Relaxed surfaces of Be2Ga2O5 (Ima2)

Miller indices refer to the conventional cell with roughly a = 12.8 Å, b = 4.7 Å, c = 5.3 Å. A slab's termination, or an adsorbate's site, needn't be the most stable one. Unless it was free, the lattice is the bulk crystal's, which may come from another functional.

A (100) slab (8 Be, 8 Ga and 20 O atoms), relaxed in r2SCAN with the first 14 atoms held:
36
Lattice="4.653 0 0 0 5.2626 0 0 0 26.667" pbc="T T F"
Be 1.998 0.004 11.701
O 3.576 0.019 11.656
Be 0.328 2.635 11.701
O 3.403 2.651 11.656
O 1.169 1.388 12.43
O 1.158 4.019 12.43
Ga 0 0.071 13.333
Ga 2.326 2.702 13.333
O 3.484 1.388 14.237
O 3.495 4.019 14.237
O 1.077 0.019 15.011
Be 2.655 0.004 14.966
Be 4.325 2.635 14.966
O 1.25 2.651 15.011
O 0.26 3.011 6.877
Be 4.539 4.192 7.651
O 0.874 0.103 7.812
Ga 0.072 1.707 7.984
O 3.072 1.414 8.723
Be 2.183 0.08 8.807
O 3.346 4.144 8.867
Ga 2.562 2.595 10.018
O 0.728 2.819 10.045
O 1.492 0.15 10.214
Ga 4.528 4.629 10.283
Ga 2.201 1.998 16.384
O 3.818 2.781 16.453
O 3.055 0.187 16.622
Ga 0.236 5.226 16.649
O 1.019 1.513 17.8
Be 4.51 2.712 17.86
O 0.745 4.045 17.944
Ga 2.399 4.338 18.683
O 3.201 2.734 18.855
Be 2.213 1.56 19.016
O 2.586 0.38 19.79

A (100) slab (8 Be, 8 Ga and 20 O atoms), relaxed in r2SCAN with the first 16 atoms held:
36
Lattice="4.653 0 0 0 5.2626 0 0 0 25.1625" pbc="T T F"
O 1.077 0.019 10.325
Be 2.655 0.004 10.28
Be 4.325 2.635 10.28
O 1.25 2.651 10.325
O 3.1 0.31 11.829
Ga 2.152 2.112 11.829
O 3.88 2.941 11.829
Ga 0.174 4.744 11.829
O 1.077 0.019 13.333
O 1.25 2.651 13.333
Be 2.655 0.004 13.378
Be 4.325 2.635 13.378
O 3.484 1.388 14.107
O 3.495 4.019 14.107
Ga 0 0.071 15.011
Ga 2.326 2.702 15.011
O 3.467 0.064 7.08
O 3.512 2.695 7.08
Be 1.988 0.057 7.222
Be 0.338 2.688 7.222
O 1.161 1.37 7.693
O 1.165 4.002 7.693
Ga 4.578 0.064 8.598
Ga 2.402 2.695 8.598
O 3.478 1.388 9.601
O 3.501 4.019 9.601
O 1.179 1.391 15.983
O 1.148 4.022 15.983
O 3.618 0.035 16.693
Be 0.263 2.555 16.688
O 3.362 2.667 16.693
Be 2.064 5.186 16.688
Ga 2.298 1.994 18.053
Ga 0.028 4.625 18.053
O 1.677 0.22 18.281
O 0.649 2.851 18.281

A (301) slab (16 Be, 16 Ga and 40 O atoms), relaxed in r2SCAN with the first 27 atoms held:
72
Lattice="4.653 0 0 2.3265 10.1393 0 0 0 26.8976" pbc="T T F"
O 3.403 7.213 11.008
Be 4.981 7.174 11.033
Ga 4.479 9.787 11.15
O 3.88 0.293 11.671
Be 2.655 3.076 11.924
O 1.077 3.059 11.968
O 3.484 4.61 12.225
Ga 2.326 6.201 12.346
O 5.811 7.793 12.469
Be 6.651 9.222 12.685
O 3.576 9.262 12.66
Ga 4.827 1.696 12.802
O 3.1 2.341 13.322
O 1.25 5.108 13.62
Be 4.325 5.124 13.576
O 3.495 6.659 13.876
Ga 4.653 8.249 13.998
O 5.822 9.842 14.121
Be 2.655 1.131 14.336
O 1.077 1.171 14.311
Ga 2.152 3.745 14.453
O 3.88 4.39 14.973
Be 2.655 7.173 15.227
O 5.73 7.157 15.271
O 3.484 8.707 15.528
Ga 4.653 0.159 15.649
O 3.484 1.751 15.772
O 2.588 6.406 6.116
Be 6.07 7.022 6.833
Ga 3.457 5.341 7.244
O 5.949 8.634 7.296
O 0.944 1.626 7.518
O 3.392 3.401 7.615
O 5.14 5.996 7.681
Ga 2.451 10.112 7.692
Be 4.803 2.936 7.876
O 3.54 8.935 8.581
Be 5.077 8.976 8.577
O 3.461 0.584 8.923
Ga 2.301 2.204 8.895
Be 1.247 5.33 8.927
O 2.704 5.839 8.877
O 0.965 3.687 9.048
Ga 2.62 7.577 9.439
O 5.539 8.32 9.968
O 1.233 0.989 10.247
Be 4.299 1.053 10.282
O 3.452 2.63 10.524
O 5.592 5.734 10.68
Ga 4.713 4.092 10.802
Be 4.261 3.181 15.991
O 1.209 3.284 16.008
Ga 4.877 5.85 16.134
O 3.18 6.323 16.51
Be 4.283 9.199 16.822
O 5.847 9.322 16.998
O 1.244 0.553 17.097
Ga 2.188 2.182 17.365
O 3.393 3.776 17.436
Be 2.709 5.423 17.675
O 5.788 5.488 17.739
O 3.741 8.323 18.154
Ga 2.067 8.865 18.517
Ga 4.692 4.309 18.691
O 3.102 1.277 18.916
O 0.822 2.706 18.956
Be 4.39 7.175 19.032
O 3.647 5.797 19.136
Be 4.608 1.443 19.212
Ga 4.505 9.883 19.325
O 5.469 8.222 19.737
O 0.468 0.07 19.774

A (411) slab (20 Be, 20 Ga and 50 O atoms), relaxed in r2SCAN with the first 30 atoms held:
90
Lattice="7.0246 0 0 2.6519 9.4392 0 0 0 24.9492" pbc="T T F"
O 3.778 2.355 10.549
O 1.158 1.171 10.582
O 5.326 4.867 10.703
O 7.752 6.007 10.71
O 2.285 7.998 10.929
O 5.756 1.074 11.718
O 4.773 7.143 11.71
O 5.895 9.418 11.67
O 2.813 4.815 11.798
O 7.29 3.574 11.884
Ga 6.751 6.785 12.037
Be 5.704 4.283 12.223
Ga 3.008 6.592 12.213
Be 8.786 8.946 12.161
Ga 0.483 1.681 12.388
Ga 3.996 1.681 12.388
Be 4.839 8.583 12.493
Be 1.757 3.92 12.555
O 7.752 8.036 12.932
O 3.347 9.22 12.899
O 2.244 2.292 13.053
O 4.67 3.433 13.06
O 6.228 5.424 13.279
O 2.813 6.844 14.02
O 6.756 2.241 14.148
O 1.691 4.568 14.06
O 5.326 7.939 14.068
O 4.208 0.999 14.234
Ga 3.669 4.211 14.387
Be 5.704 6.372 14.511
O 5.783 1.017 6.743
O 7.858 3.145 6.717
Be 7.909 4.679 6.732
O 2.31 5.133 6.914
Be 5.072 5.089 6.936
O 4.619 6.544 6.93
O 6.62 5.335 7.121
O 4.535 3.665 7.228
O 6.263 8.873 7.271
Ga 6.193 2.595 7.396
Ga 2.632 3.292 7.482
Be 4.906 0.236 7.598
Be 2.251 0.097 7.697
Ga 3 6.763 7.703
Ga 6.428 7.09 7.684
O 3.641 8.76 8.188
O 2.58 1.512 8.265
O 8.337 7.272 8.367
O 5.213 0.392 9.269
O 6.267 2.778 9.288
O 1.939 3.656 9.383
O 3.373 6.102 9.539
O 5.826 7.384 9.456
Be 2.214 2.032 9.74
Ga 2.8 9.372 9.672
Be 8.786 6.819 9.852
Ga 6.401 8.994 10.027
Ga 7.208 4.201 10.126
Be 5.302 1.815 10.151
Ga 3.568 4.254 10.246
Be 4.815 6.464 10.247
Be 2.64 1.693 14.595
Ga 7.081 3.931 14.761
Ga 3.493 8.57 14.83
Ga 7.109 8.556 14.797
Be 1.787 5.984 14.917
Be 5.771 1.323 15.009
O 4.774 5.38 15.241
O 8.808 9.226 15.235
O 7.318 6.634 15.275
O 1.616 0.819 15.437
O 3.129 2.883 15.53
O 2.332 5.256 16.387
O 5.519 2.034 16.513
O 6.911 4.209 16.582
O 3.819 7.802 16.669
O 6.359 9.055 16.663
Ga 3.825 1.416 16.896
Be 2.834 3.696 16.94
Be 5.568 3.516 17.024
Ga 4.088 5.874 16.975
Ga 0.963 1.239 17.138
Be 5.359 7.997 17.15
Ga 7.5 6.107 17.164
O 4.27 4.103 17.586
O 5.735 6.601 17.642
O 2.377 2.278 17.746
Be 2.497 8.243 17.721
O 8.589 7.148 18.101
O 0.095 0.214 18.221

A (101) slab (12 Be, 12 Ga and 30 O atoms), relaxed in r2SCAN with the first 22 atoms held:
54
Lattice="4.653 0 0 2.3265 6.886 0 0 0 28.7135" pbc="T T F"
O 5.426 6.075 11.708
O 3.484 1.706 11.833
Be 4.981 4.527 12.017
O 3.403 4.574 12.014
Ga 2.326 3.044 12.703
O 1.25 1.474 13.296
Be 4.325 1.509 13.265
Ga 4.479 6.764 13.373
O 5.811 4.382 13.574
O 3.88 0.194 14.139
O 3.495 2.712 14.265
Be 1.998 5.532 14.449
O 3.576 5.579 14.446
Ga 4.653 4.049 15.135
O 1.077 2.479 15.728
Be 2.655 2.515 15.697
Ga 4.827 0.883 15.805
O 5.822 5.387 16.006
O 3.1 1.2 16.571
O 3.484 3.717 16.696
Be 4.981 6.538 16.88
O 3.403 6.585 16.877
O 3.559 0.246 7.044
Ga 2.286 1.009 8.016
O 3.525 6.335 8.193
Be 6.615 6.538 8.252
O 1.284 2.371 8.694
Ga 4.431 4.903 8.725
O 6.198 5.077 9.121
O 3.583 3.498 9.404
O 3.511 0.69 9.527
Be 2.004 3.535 9.497
Ga 4.7 2.032 10.235
O 1.117 0.447 10.788
Be 2.695 0.552 10.903
Ga 2.479 5.811 11.038
O 1.161 3.412 11.082
Ga 2.341 5.044 17.595
O 1.285 3.485 18.237
Ga 2.132 1.847 18.308
Be 4.361 3.462 18.259
O 5.77 6.302 18.347
O 3.823 2.165 18.913
O 3.53 4.751 19.247
O 1.249 0.681 19.419
Be 4.369 0.868 19.591
Ga 4.801 6.071 19.909
Be 2.665 4.193 20.454
O 5.856 4.608 20.824
O 3.462 0.489 20.857
O 3.335 3.171 21.444
Be 2.712 1.659 21.561
Ga 5.122 3.128 21.577
O 1.325 1.742 22.166

A (211) slab (16 Be, 16 Ga and 40 O atoms), relaxed in r2SCAN with the first 29 atoms held:
72
Lattice="7.0246 0 0 -0.4302 7.2557 0 0 0 25.7156" pbc="T T F"
Be 5.269 0.475 10.55
O 2.716 2.133 10.748
O 1.814 4.768 10.68
O 6.326 3.716 10.989
Ga 0.053 5.558 11.118
Ga 3.566 5.558 11.118
O 1.158 0.178 11.186
O 5.326 6.353 11.548
Be 2.192 3.428 11.607
O 5.204 1.576 11.764
Be 5.269 3.192 12.038
Ga 0.157 1.344 12.189
O 3.778 3.926 12.216
Ga 3.438 1.218 12.418
O 1.158 2.817 12.631
O 2.813 6.658 12.601
O 0.265 5.511 13.084
Be 5.704 6.292 13.176
Be 1.757 6.056 13.607
O 5.756 3.093 13.737
O 6.658 0.458 13.805
O 3.244 2.042 14.046
Ga 0.483 3.884 14.175
Ga 3.996 3.884 14.175
O 4.67 5.759 14.243
O 2.244 4.678 14.606
Be 6.134 1.754 14.664
O 1.691 7.157 14.821
Be 2.187 1.517 15.096
O 6.865 1.457 7.017
Be 5.488 2.198 7.293
O 2.197 5.673 7.641
Be 1.149 1.923 7.685
O 4.939 6.363 7.715
O 4.028 1.731 7.768
O 5.767 3.607 7.822
Ga 3.227 7.063 8.07
Ga 6.51 7.224 8.249
Be 5.2 4.966 8.398
O 1.389 3.276 8.486
O 1.723 0.766 8.573
Be 1.313 4.966 8.598
Ga 3.26 2.964 9.035
O -0.125 5.554 9.116
Ga 6.621 3.021 9.364
O 4.152 4.481 9.512
O 6.246 1.186 9.566
O 3.363 7.208 10.033
Be 2.208 0.698 10.118
Ga 3.662 6.946 15.221
O 0.714 2.23 15.255
Ga -0.134 6.883 15.413
O 5.208 1.041 15.714
O -0.227 5.072 15.817
O 4.168 3.818 16.188
Be 2.712 4.627 16.188
Be 5.619 4.356 16.815
O 3.11 6.07 16.765
O 2.606 1.446 16.967
O 0.264 0.228 17.235
Ga 0.85 2.259 17.165
O 1.663 4.08 17.387
O 6.216 2.979 17.487
Ga 4.42 2.27 17.566
Be 3.2 0.025 17.831
Ga 0.483 5.573 17.821
Be 5.416 7.031 17.902
O 5.659 5.489 18.058
O 4.621 0.554 18.335
Ga 3.037 4.787 18.635
O 1.903 6.238 18.893
O 3.843 3.316 19.037
